Relaxed structures from a DFT study of an O vacancy near the interface of HfO2/SiO2 on Si(001)

They can include metastable forms and reference structures, such as a clean host or a free molecule. Learned potentials proposed many of the starting structures, and made any amorphous part.

A periodic cell (H4Hf33O129Si122, charge +1, net moment 1 μB), relaxed in r2SCAN:
288
Lattice="10.8885 0 0 0 10.8885 0 1.0762 -0.3654 37.9438" pbc="T T T"
O 2.827 2.684 0.122
O 8.298 8.072 0.172
Si 3.999 3.815 0.303
Si 9.436 9.235 0.283
Si 1.571 1.682 0.418
Si 1.938 6.962 0.413
Si 4.018 9.262 0.35
Si 7.188 6.926 0.499
Si 7.481 1.761 0.56
Si 9.157 3.53 0.59
Si 0.21 8.109 1.562
Si 2.8 10.86 1.575
Si 8.449 -0.016 1.713
Si 5.647 2.736 1.651
Si 5.586 8.139 1.71
Si 0.081 2.725 1.843
Si 8.295 5.338 1.792
Si 3.022 5.426 1.756
Si 4.245 1.312 2.951
Si 9.759 6.748 3.006
Si 1.512 9.488 3.002
Si 6.99 9.526 3.024
Si 1.537 4.113 3.074
Si 4.339 6.762 3.146
Si 9.762 1.257 3.187
Si 6.909 4.059 3.154
Si 5.605 -0.016 4.375
Si 2.908 2.683 4.361
Si 8.333 2.668 4.438
Si 0.197 5.449 4.445
Si 8.37 8.127 4.358
Si 2.9 8.151 4.389
Si 5.641 5.424 4.541
Si 0.237 10.802 4.488
Si 1.589 1.333 5.787
Si 6.962 1.323 5.773
Si 4.233 4.034 5.789
Si 9.715 4.054 5.777
Si 1.552 6.808 5.782
Si 7.045 6.8 5.811
Si 4.268 9.507 5.766
Si 9.711 9.461 5.783
Si 8.346 -0.036 7.107
Si 0.201 2.695 7.131
Si 5.622 2.694 7.132
Si 2.899 5.433 7.128
Si 5.648 8.158 7.139
Si 2.937 -0.015 7.16
Si 8.383 5.418 7.167
Si 11.076 8.128 7.156
Si 4.303 1.349 8.523
Si 9.703 1.329 8.472
Si 1.55 4.084 8.491
Si 6.985 4.05 8.494
Si 4.281 6.774 8.489
Si 9.734 6.779 8.539
Si 1.554 9.497 8.495
Si 7.015 9.517 8.504
Si 11.046 -0.048 9.828
Si 8.338 2.68 9.849
Si 2.947 2.758 9.837
Si 5.685 -0.001 9.869
Si 5.64 5.418 9.86
Si 11.092 5.418 9.886
Si 2.94 8.152 9.852
Si 8.36 8.152 9.879
Si 1.554 1.353 11.072
Si 9.675 4.06 11.193
Si 1.578 6.798 11.221
Si 6.98 6.793 11.222
Si 4.343 9.51 11.197
Si 7.02 1.335 11.288
Si 4.31 4.081 11.274
Si 9.699 9.514 11.269
Si 2.961 0.064 12.405
Si 11.057 2.635 12.43
Si 8.336 5.444 12.574
Si 2.963 5.496 12.607
Si 5.674 8.162 12.632
Si 11.107 8.158 12.582
Si 8.327 -0.057 12.7
Si 5.674 2.709 12.659
Si 1.526 4.022 13.707
Si 1.663 9.591 13.759
Si 4.277 1.293 13.933
Si 9.785 1.309 13.931
Si 9.73 6.8 13.933
Si 7.01 4.106 14.028
Si 4.25 6.902 14.053
Si 6.997 9.466 14.157
Si 2.625 2.506 15.065
Si 10.941 5.171 15.069
Si 0.56 0.178 15.175
Si 8.733 2.963 15.181
Si 3.279 8.759 15.23
Si 5.092 10.385 15.246
Si 5.853 5.756 15.312
Si 8.241 7.835 15.462
O 1.57 1.385 15.627
O 9.848 4.075 15.688
O 7.065 6.75 15.779
H 0.847 5.799 16.15
O 3.067 3.336 16.397
O 8.181 2.194 16.515
H 5.367 -0.07 16.647
O 11.203 10.247 16.583
O 5.113 5.407 16.725
O 2.497 8.646 16.705
O 8.912 8.101 16.953
Si 1.29 9.36 17.546
Si 2.604 3.387 17.943
O 6.492 3.567 17.917
Si 7.874 2.731 18.004
O 10.033 5.92 17.988
O 1.08 3.981 18.078
Si 5.318 4.657 18.127
Si 9.792 7.511 18.189
O 11.23 8.248 18.243
O 9.238 3.477 18.515
O 2.696 1.899 18.55
O 3.834 4.211 18.643
Si 10.514 4.503 18.633
O 1.968 10.259 18.715
O 7.472 1.509 18.958
O 5.942 5.592 19.302
Si 2.08 0.775 19.51
O 9.017 7.75 19.634
O 0.584 1.313 19.885
O 6.696 10.091 19.98
Si 7.559 0.568 20.244
O 10.742 4.766 20.21
O 9.15 0.278 20.457
Si 6.394 5.207 20.807
O 2.942 0.617 20.871
Si 10.415 1.064 21.05
O 7.843 4.568 21.1
Si 9.217 8.014 21.221
Hf 6.021 8.819 21.293
O 5.303 4.171 21.455
O 6.383 6.679 21.52
O 7.094 1.252 21.628
O 10.376 8.985 21.599
O 3.28 5.788 21.686
Hf 9.739 4.498 21.809
O 10.052 2.447 21.903
O 4.173 8.266 21.929
O 7.868 8.584 22.049
O 9.35 6.608 22.089
O 2.853 3.183 22.18
Si 3.909 4.39 22.206
O 1.571 7.729 22.16
O 11.082 0.32 22.335
Si 3.032 7.213 22.387
O 5.425 10.305 22.558
Hf 3.152 1.073 22.772
Hf 0.713 9.271 23.12
O 11.307 4.847 23.15
Hf 7.594 6.654 23.32
O 2.606 9.994 23.295
Hf 6.591 0.897 23.5
O 4.916 1.999 23.565
O 1.61 1.855 23.755
O 6.481 5.032 23.843
Hf 10.456 1.584 23.943
O 3.864 4.616 23.872
O 8.426 2.023 24.009
O 8.876 4.901 23.963
O 3.361 7.228 24.065
O 5.9 7.639 24.057
Hf 4.47 9.22 24.103
Hf 1.859 3.868 24.178
O 10.653 -0.235 24.739
Hf 10.453 6.074 24.718
O 11.481 7.871 24.663
O 8.75 7.49 24.771
O 6.241 10.197 24.867
O 3.733 0.395 25.049
Hf 7.534 3.648 25.018
Hf 5.052 5.959 25
O 11.012 3.114 25.271
O 6.596 1.716 25.539
O 1.395 5.524 25.473
Hf 4.551 2.258 25.692
O 2.728 3.062 25.926
O 5.61 4.053 25.971
Hf 2.175 7.365 26.008
O 3.732 8.823 26.018
O 6.721 6.323 26.334
O 3.778 6.069 26.537
O 8.638 9.818 26.513
O 9.808 6.045 26.605
Hf 6.876 -0.154 26.699
Hf 8.336 7.622 26.751
Hf 10.552 10.476 26.785
O 1.462 0.837 26.861
O 8.013 3.801 26.921
O 1.293 9.172 26.859
Hf 3.037 10.54 26.858
O 9.937 1.502 27.057
Hf 0.955 2.778 27.158
O 4.691 0.972 27.352
O 6.504 8.893 27.481
Hf 6.525 4.967 27.893
O 9.991 7.989 28.027
O 1.964 6.973 28.082
O 7.263 1.183 28.201
O 10.402 3.959 28.219
Hf 8.888 2.544 28.387
O 2.237 3.884 28.35
O 4.903 3.758 28.514
Hf 3.393 5.554 28.533
O 8.04 6.218 28.552
Hf 9.969 5.904 28.752
O 5.254 6.466 28.843
O 2.758 9.807 28.829
O 10.637 10.379 28.896
Hf 0.844 8.556 28.977
Hf 5.604 1.96 29.195
Hf 5.813 8.412 29.265
O 0.959 1.919 29.4
O 7.304 3.506 29.417
O 5.388 10.505 29.683
O 3.725 1.574 29.895
O 11.083 6.982 30.128
Hf 2.37 3.069 30.215
O 9.298 1.918 30.284
O 7.404 8.296 30.292
O 2.9 5.228 30.442
Hf 3.554 10.475 30.455
Hf 10.907 0.531 30.593
O 4.3 8.416 30.697
O 9.538 4.71 30.751
O 0.987 9.381 30.903
O 5.853 2.531 31.246
Hf 7.937 3.262 31.405
O 1.993 0.827 31.638
O 1.069 3.723 31.689
Si 7.727 8.432 31.865
Si 10.579 4.534 31.965
O 3.529 3.452 32.077
O 7.008 4.922 32.093
O 9.171 7.865 32.172
Hf 11.167 7.902 32.155
O 9.863 0.065 32.263
O 7.431 9.951 32.302
O 2.428 7.266 32.422
Si 4.844 2.646 32.529
O 7.806 1.704 32.604
Hf 2.511 5.22 32.562
O 11.241 5.848 32.635
O 6.473 7.578 32.612
Hf 4.202 8.005 32.563
O 3.364 9.835 32.709
Si 8.391 0.242 32.914
O 4.28 1.165 32.907
Si 2.809 0.463 33.016
O 9.736 3.597 33.036
Si 6.359 5.946 33.116
O 4.693 6.031 33.093
O 5.419 3.35 33.882
O 11.208 8.662 33.98
O 1.962 0.67 34.335
O 8.223 0.058 34.531
O 2.324 5.113 34.503
O 7.167 5.903 34.509
Si 9.929 3.386 34.703
O 11.433 2.742 35
O 8.697 2.51 35.218
O 9.61 4.887 35.231
O 9.228 7.454 35.238
O 3.43 2.517 35.314
Si 1.917 1.876 35.441
Si 5.062 2.781 35.394
Si 10.723 8.111 35.413
O 6.135 1.536 35.504
Si 8.471 6.046 35.484
Si 7.751 1.221 35.554
O 11.758 6.944 35.848
Si 1.586 5.495 35.903
O 5.394 3.778 36.634
O 10.781 9.21 36.625
O 1.825 1.213 36.907
O 8.117 0.765 37.043
O 7.861 5.936 36.974
O 2.687 5.615 37.085
H 5.743 9.467 37.079
H 10.714 3.59 37.194
O 4.021 7.754 37.758

A periodic cell (H4Hf33O129Si122, charge +1, net moment 1 μB), relaxed in r2SCAN:
288
Lattice="10.8885 0 0 0 10.8885 0 1.0762 -0.3654 37.9438" pbc="T T T"
O 2.849 2.694 0.125
O 8.303 8.082 0.176
Si 4.022 3.823 0.3
Si 9.446 9.238 0.282
Si 1.585 1.701 0.418
Si 1.946 6.974 0.442
Si 4.038 9.291 0.38
Si 7.19 6.94 0.505
Si 7.502 1.774 0.566
Si 9.172 3.551 0.602
Si 2.807 -0.006 1.589
Si 0.214 8.119 1.579
Si 8.464 -0.008 1.717
Si 5.664 2.745 1.655
Si 5.601 8.157 1.727
Si 0.093 2.735 1.85
Si 3.025 5.416 1.757
Si 8.298 5.353 1.799
Si 4.255 1.33 2.961
Si 9.761 6.759 3.017
Si 1.518 9.504 3.011
Si 7.005 9.541 3.037
Si 1.544 4.117 3.087
Si 4.336 6.774 3.144
Si 9.772 1.267 3.193
Si 6.915 4.072 3.161
Si 5.614 -0.003 4.383
Si 2.917 2.694 4.375
Si 8.34 2.679 4.443
Si 8.378 8.139 4.371
Si 2.903 8.162 4.395
Si 5.64 5.436 4.543
Si 0.202 5.459 4.452
Si 0.243 10.813 4.499
Si 1.596 1.343 5.798
Si 6.969 1.335 5.781
Si 4.239 4.047 5.799
Si 9.721 4.063 5.784
Si 1.558 6.818 5.789
Si 7.046 6.809 5.816
Si 4.275 9.517 5.771
Si 9.718 9.471 5.794
Si 8.351 -0.027 7.116
Si 0.207 2.704 7.139
Si 5.629 2.704 7.14
Si 2.903 5.443 7.136
Si 5.652 8.167 7.146
Si 2.943 -0.008 7.168
Si 8.386 5.426 7.171
Si 11.082 8.136 7.165
Si 9.708 1.337 8.48
Si 4.308 1.357 8.529
Si 1.555 4.093 8.499
Si 6.99 4.059 8.502
Si 4.285 6.784 8.497
Si 9.737 6.786 8.544
Si 1.56 9.505 8.504
Si 7.02 9.525 8.51
Si 11.05 -0.041 9.835
Si 2.951 2.765 9.843
Si 5.689 0.006 9.876
Si 8.342 2.687 9.856
Si 5.643 5.426 9.867
Si 11.095 5.425 9.892
Si 2.944 8.159 9.861
Si 8.363 8.159 9.885
Si 1.558 1.36 11.079
Si 9.679 4.066 11.2
Si 1.581 6.804 11.227
Si 6.984 6.799 11.229
Si 4.347 9.517 11.203
Si 7.024 1.341 11.294
Si 4.314 4.087 11.28
Si 9.702 9.52 11.276
Si 2.964 0.07 12.411
Si 11.06 2.64 12.437
Si 8.339 5.449 12.581
Si 2.965 5.501 12.613
Si 5.677 8.168 12.638
Si 11.11 8.162 12.589
Si 8.329 -0.052 12.706
Si 5.677 2.714 12.665
Si 1.528 4.027 13.714
Si 1.667 9.596 13.763
Si 4.279 1.297 13.94
Si 9.788 1.313 13.936
Si 9.732 6.804 13.94
Si 7.013 4.111 14.034
Si 4.252 6.906 14.057
Si 7 9.47 14.164
Si 2.627 2.508 15.071
Si 10.943 5.174 15.077
Si 0.562 0.18 15.18
Si 8.735 2.966 15.187
Si 3.28 8.761 15.234
Si 5.855 5.759 15.316
Si 5.094 10.388 15.253
Si 8.242 7.838 15.467
O 1.572 1.387 15.632
O 9.85 4.078 15.694
O 7.065 6.754 15.783
H 0.849 5.802 16.157
O 3.067 3.338 16.403
O 8.181 2.194 16.52
O 11.203 10.247 16.585
H 5.368 -0.067 16.654
O 5.113 5.407 16.728
O 2.495 8.643 16.707
O 8.912 8.102 16.958
Si 1.29 9.358 17.548
Si 2.602 3.388 17.948
O 6.486 3.562 17.919
Si 7.87 2.729 18.009
O 10.033 5.919 17.991
O 1.077 3.979 18.081
Si 5.315 4.656 18.129
Si 9.792 7.51 18.193
O 11.229 8.248 18.247
O 9.233 3.478 18.519
O 2.696 1.9 18.556
O 3.831 4.214 18.647
Si 10.511 4.502 18.636
O 1.971 10.258 18.714
O 7.468 1.508 18.964
O 5.943 5.59 19.303
Si 2.08 0.773 19.512
O 9.014 7.746 19.636
O 0.583 1.307 19.885
O 6.692 10.086 19.983
Si 7.556 0.562 20.247
O 10.74 4.763 20.212
O 9.148 0.272 20.454
Si 6.393 5.203 20.808
O 2.942 0.611 20.872
Si 10.412 1.057 21.049
O 7.841 4.562 21.1
Si 9.214 8.008 21.223
Hf 6.018 8.814 21.297
O 5.3 4.166 21.453
O 6.382 6.674 21.521
O 7.095 1.241 21.635
O 10.374 8.979 21.599
O 3.276 5.782 21.681
Hf 9.737 4.49 21.812
O 10.049 2.439 21.902
O 4.169 8.259 21.924
O 9.347 6.602 22.091
O 7.866 8.579 22.053
O 2.853 3.175 22.179
Si 3.906 4.385 22.202
O 1.567 7.721 22.16
O 11.078 0.311 22.334
Si 3.029 7.207 22.384
O 5.42 10.298 22.563
Hf 3.152 1.063 22.773
Hf 0.71 9.264 23.121
O 11.305 4.839 23.15
Hf 7.593 6.648 23.322
O 2.603 9.986 23.296
Hf 6.59 0.885 23.509
O 4.914 1.987 23.571
O 1.608 1.845 23.751
O 6.48 5.024 23.841
Hf 10.452 1.575 23.942
O 3.86 4.613 23.867
O 8.424 2.013 24.01
O 8.873 4.892 23.963
O 3.358 7.223 24.062
O 5.897 7.631 24.056
Hf 4.465 9.213 24.108
Hf 1.858 3.859 24.174
Hf 10.448 6.064 24.721
O 11.476 7.863 24.665
O 10.651 10.643 24.737
O 8.744 7.48 24.777
O 6.24 10.183 24.874
Hf 7.53 3.637 25.018
Hf 5.052 5.95 24.995
O 3.732 0.378 25.057
O 11.009 3.104 25.266
O 6.595 1.704 25.543
O 1.391 5.514 25.472
Hf 4.551 2.243 25.698
O 2.727 3.049 25.918
O 5.607 4.042 25.966
Hf 2.171 7.355 26.005
O 3.731 8.809 26.023
O 6.714 6.312 26.338
O 3.773 6.056 26.527
O 8.633 9.805 26.516
O 9.802 6.031 26.606
Hf 6.868 -0.174 26.711
Hf 8.328 7.613 26.758
Hf 10.549 10.463 26.783
O 1.466 0.82 26.861
O 8.009 3.79 26.922
O 1.295 9.16 26.865
Hf 3.04 10.523 26.872
O 9.937 1.489 27.054
Hf 0.95 2.761 27.151
O 4.696 0.954 27.356
O 6.505 8.88 27.508
Hf 6.524 4.955 27.895
O 9.99 7.976 28.025
O 1.958 6.951 28.077
O 7.267 1.168 28.203
O 10.401 3.948 28.217
O 2.237 3.859 28.338
Hf 8.888 2.532 28.386
O 4.904 3.739 28.506
Hf 3.392 5.531 28.509
O 8.037 6.206 28.556
Hf 9.967 5.892 28.749
O 5.239 6.456 28.847
O 2.777 9.772 28.845
O 10.636 10.364 28.89
Hf 0.846 8.543 28.974
Hf 5.606 1.937 29.197
Hf 5.798 8.399 29.297
O 0.951 1.902 29.383
O 7.304 3.495 29.416
O 5.388 10.502 29.687
O 3.725 1.551 29.892
O 11.079 6.972 30.125
Hf 2.368 3.035 30.198
O 9.296 1.909 30.283
O 7.389 8.277 30.319
O 2.902 5.203 30.418
Hf 3.56 10.45 30.482
Hf 10.904 0.519 30.588
O 9.536 4.697 30.755
O 4.343 8.443 30.789
O 0.98 9.374 30.897
O 5.856 2.516 31.245
Hf 7.935 3.26 31.403
O 1.981 0.832 31.627
O 1.067 3.715 31.668
Si 7.717 8.43 31.89
Si 10.58 4.526 31.967
O 3.526 3.431 32.065
O 7.022 4.929 32.085
Hf 11.158 7.897 32.143
O 9.167 7.859 32.179
O 9.87 0.063 32.261
O 7.438 9.956 32.316
O 2.42 7.25 32.384
Si 4.843 2.63 32.524
Hf 2.509 5.204 32.491
O 7.82 1.711 32.615
O 11.251 5.842 32.62
O 6.477 7.586 32.661
Hf 4.171 7.999 32.667
O 3.303 9.837 32.744
Si 8.402 0.247 32.92
O 4.271 1.15 32.898
Si 2.782 0.477 33.02
O 9.758 3.609 33.063
Si 6.364 5.944 33.114
O 4.699 6.01 33.061
O 5.432 3.343 33.866
O 11.195 8.68 33.965
O 1.93 0.75 34.324
O 8.253 0.068 34.539
O 2.377 5.114 34.465
O 7.163 5.878 34.515
Si 9.965 3.435 34.732
O 11.488 2.861 35.058
O 8.76 2.513 35.241
O 9.194 7.483 35.237
O 3.468 2.53 35.32
O 9.614 4.918 35.265
Si 5.096 2.793 35.39
Si 10.696 8.124 35.39
O 6.18 1.562 35.508
Si 1.94 1.938 35.451
Si 8.462 6.059 35.492
Si 7.794 1.238 35.56
Si 2.268 6.271 35.574
O 11.684 6.889 35.779
O 5.416 3.795 36.633
O 10.799 9.199 36.621
O 1.844 1.247 36.906
O 2.689 5.72 37.035
O 7.844 5.963 36.982
O 8.144 0.772 37.051
H 5.746 9.484 37.095
H 10.718 3.606 37.208
O 4.038 7.774 37.82

A periodic cell (H4Hf33O129Si122, charge +2), relaxed in r2SCAN:
288
Lattice="10.8885 0 0 0 10.8885 0 1.0762 -0.3654 37.9438" pbc="T T T"
O 2.86 2.559 0.131
O 8.271 8.061 0.109
Si 3.77 8.965 0.211
Si 3.964 3.751 0.342
Si 9.379 9.252 0.312
Si 1.575 6.741 0.378
Si 1.606 1.559 0.455
Si 7.224 6.86 0.475
Si 7.474 1.754 0.628
Si 9.163 3.464 0.68
Si 2.765 10.68 1.536
Si 5.474 8 1.578
Si 0.09 8.067 1.619
Si 5.601 2.675 1.68
Si 2.844 5.312 1.705
Si 8.273 5.286 1.826
Si 8.354 10.815 1.757
Si 0.079 2.593 1.867
Si 4.198 1.189 2.922
Si 1.454 9.408 3.021
Si 6.866 9.413 2.97
Si 1.472 3.999 3.109
Si 4.221 6.665 3.062
Si 9.683 6.694 3.063
Si 9.707 1.171 3.213
Si 6.86 4.002 3.168
Si 2.86 2.566 4.355
Si 8.287 2.605 4.446
Si 2.848 8.065 4.377
Si 8.259 8.058 4.361
Si 5.543 10.775 4.365
Si 0.141 5.369 4.46
Si 5.539 5.358 4.505
Si 0.178 10.718 4.509
Si 6.909 1.24 5.757
Si 1.53 1.253 5.799
Si 4.175 3.943 5.774
Si 9.656 3.986 5.793
Si 1.506 6.728 5.782
Si 6.944 6.724 5.802
Si 4.204 9.427 5.764
Si 9.632 9.38 5.78
Si 5.573 2.616 7.119
Si 11.039 2.629 7.138
Si 2.849 5.35 7.123
Si 5.583 8.091 7.146
Si 11.015 8.051 7.145
Si 8.292 10.785 7.109
Si 8.308 5.354 7.159
Si 2.881 10.797 7.163
Si 4.251 1.28 8.517
Si 9.65 1.263 8.472
Si 1.499 4.017 8.496
Si 6.928 3.978 8.489
Si 4.224 6.701 8.488
Si 9.672 6.71 8.531
Si 1.492 9.424 8.489
Si 6.96 9.452 8.504
Si 8.291 2.62 9.846
Si 2.904 2.694 9.836
Si 2.886 8.086 9.846
Si 10.998 10.778 9.824
Si 5.637 -0.06 9.869
Si 5.592 5.353 9.855
Si 11.04 5.359 9.883
Si 8.312 8.093 9.877
Si 1.509 1.29 11.068
Si 9.628 4.001 11.192
Si 1.529 6.742 11.219
Si 6.934 6.731 11.217
Si 4.293 9.45 11.189
Si 6.976 1.279 11.286
Si 4.266 4.022 11.272
Si 9.653 9.458 11.267
Si 2.919 0.007 12.402
Si 11.018 2.58 12.424
Si 2.925 5.447 12.6
Si 8.294 5.391 12.573
Si 5.633 8.11 12.624
Si 11.069 8.111 12.581
Si 8.289 -0.106 12.697
Si 5.637 2.659 12.658
Si 1.49 3.972 13.695
Si 1.623 9.544 13.766
Si 4.239 1.241 13.923
Si 9.75 1.26 13.93
Si 9.693 6.753 13.924
Si 6.971 4.057 14.033
Si 4.211 6.856 14.049
Si 6.962 9.416 14.148
Si 2.6 2.469 15.056
Si 10.912 5.129 15.055
Si 0.532 0.146 15.181
Si 8.706 2.922 15.177
Si 3.248 8.718 15.229
Si 5.062 10.339 15.237
Si 5.823 5.722 15.308
Si 8.215 7.795 15.457
O 1.541 1.356 15.625
O 9.82 4.037 15.678
O 7.042 6.708 15.773
H 0.823 5.759 16.13
O 3.061 3.312 16.376
O 8.177 2.16 16.525
H 5.338 -0.114 16.638
O 11.187 10.228 16.599
O 5.081 5.399 16.728
O 2.484 8.628 16.716
O 8.893 8.068 16.947
Si 1.28 9.342 17.556
Si 2.614 3.364 17.925
O 6.522 3.6 17.9
Si 7.884 2.733 18.001
O 10.029 5.9 17.982
O 1.093 3.967 18.072
Si 5.319 4.653 18.124
Si 9.783 7.491 18.18
O 11.219 8.228 18.248
O 2.703 1.869 18.52
O 9.258 3.456 18.518
O 3.846 4.173 18.64
Si 10.528 4.49 18.621
O 1.952 10.238 18.735
O 7.452 1.537 18.975
O 5.93 5.594 19.307
Si 2.086 0.768 19.501
O 9.019 7.738 19.635
O 0.603 1.334 19.887
O 6.717 10.11 19.986
Si 7.574 0.59 20.247
O 10.761 4.768 20.199
O 9.167 0.306 20.451
Si 6.407 5.224 20.803
O 2.952 0.633 20.867
Si 10.43 1.09 21.046
O 7.864 4.6 21.103
Si 9.242 8.028 21.212
Hf 6.045 8.835 21.289
O 5.332 4.185 21.474
O 6.395 6.696 21.519
O 7.123 1.272 21.638
O 10.4 9.007 21.585
O 3.313 5.81 21.704
Hf 9.762 4.522 21.796
O 10.071 2.471 21.906
O 4.196 8.295 21.948
O 7.892 8.595 22.046
O 9.385 6.631 22.099
O 2.874 3.212 22.189
Si 3.94 4.411 22.221
O 1.596 7.751 22.167
O 11.095 0.347 22.337
Si 3.057 7.236 22.395
O 5.462 10.324 22.562
Hf 3.17 1.103 22.759
Hf 0.736 9.302 23.107
O 11.326 4.873 23.151
Hf 7.615 6.676 23.309
O 2.629 10.026 23.299
Hf 6.617 0.923 23.501
O 4.942 2.026 23.556
O 1.635 1.886 23.76
Hf 10.481 1.622 23.938
O 3.894 4.63 23.892
O 6.498 5.061 23.862
O 8.452 2.055 24.02
O 8.896 4.934 23.971
O 3.383 7.249 24.076
O 5.923 7.663 24.06
Hf 4.497 9.246 24.095
Hf 1.877 3.901 24.178
O 10.689 -0.193 24.744
Hf 10.477 6.116 24.702
O 11.502 7.913 24.662
O 8.767 7.529 24.761
O 6.254 10.229 24.884
Hf 7.56 3.684 25.017
Hf 5.074 5.995 25.012
O 3.754 0.443 25.05
O 11.043 3.149 25.283
O 6.615 1.758 25.541
O 1.416 5.566 25.469
Hf 4.574 2.307 25.67
O 2.751 3.11 25.945
O 5.636 4.095 26.008
Hf 2.197 7.407 25.998
O 3.758 8.86 26.012
O 6.739 6.383 26.348
O 8.662 9.881 26.497
O 3.803 6.114 26.562
O 9.837 6.104 26.6
Hf 6.897 -0.103 26.702
Hf 8.359 7.686 26.732
O 1.33 9.225 26.85
Hf 10.582 10.518 26.775
Hf 3.073 10.587 26.845
O 1.496 0.887 26.891
O 8.046 3.866 26.917
O 9.976 1.547 27.066
Hf 1 2.835 27.165
O 4.716 1.035 27.357
O 6.56 8.943 27.513
Hf 6.548 5.03 27.898
O 10.032 8.067 27.993
O 1.964 7.008 28.078
O 7.285 1.238 28.207
O 10.432 4.027 28.235
Hf 8.916 2.605 28.353
O 2.273 3.968 28.381
O 4.919 3.833 28.573
Hf 3.427 5.636 28.552
O 8.081 6.281 28.565
Hf 10.015 5.991 28.716
O 2.834 9.808 28.806
O 5.293 6.531 28.863
O 10.692 10.434 28.906
Hf 0.9 8.623 28.956
Hf 5.621 2.009 29.188
Hf 5.882 8.468 29.305
O 1.028 2.005 29.411
O 7.333 3.569 29.401
O 5.414 10.533 29.702
O 3.759 1.609 29.913
O 11.095 7.093 30.131
Hf 2.439 3.141 30.228
O 9.347 1.99 30.256
O 7.45 8.405 30.382
O 2.916 5.34 30.495
Hf 3.57 10.491 30.455
Hf 10.967 0.625 30.561
O 9.579 4.745 30.844
O 4.376 8.429 30.755
O 1.148 9.452 30.883
O 5.911 2.564 31.256
Hf 7.97 3.35 31.347
O 2.059 0.892 31.657
O 1.141 3.799 31.724
Si 7.826 8.545 31.94
Si 10.66 4.619 32.02
O 7.016 4.995 32.038
O 3.617 3.552 32.093
Hf 11.267 8.023 32.138
O 9.958 0.16 32.23
O 9.281 7.98 32.196
O 7.537 10.055 32.431
Si 4.919 2.719 32.546
O 7.94 1.848 32.622
Hf 2.576 5.291 32.577
O 11.328 5.977 32.595
O 2.542 7.333 32.57
Hf 4.327 8.076 32.633
O 6.62 7.654 32.731
O 3.474 9.903 32.708
Si 8.522 0.383 32.929
O 4.344 1.254 32.949
Si 2.893 0.519 33.016
O 9.922 3.766 33.223
Si 6.518 6.002 33.154
O 4.848 6.12 33.261
O 5.481 3.432 33.906
O 11.226 8.949 33.922
O 2.053 0.66 34.348
O 7.577 5.811 34.401
O 2.054 5.041 34.522
O 8.498 0.302 34.557
Si 10.204 3.451 34.816
O 11.622 2.734 35.142
O 9.373 7.563 35.201
O 3.554 2.481 35.355
Si 5.167 2.829 35.414
O 8.849 2.796 35.363
O 10.311 5.069 35.432
Si 10.797 8.39 35.356
O 6.323 1.667 35.498
Si 2.074 1.805 35.503
Si 8.745 6.127 35.481
Si 7.941 1.418 35.587
Si 1.219 5.669 35.724
O 11.898 7.234 35.673
O 5.394 3.801 36.694
O 10.771 9.336 36.672
O 1.919 1.08 36.92
O 8.097 5.819 36.9
H 5.41 9.14 36.881
O 8.258 0.856 37.041
H 10.66 3.43 37.248
O 1.873 5.39 37.169
O 3.736 7.446 37.651
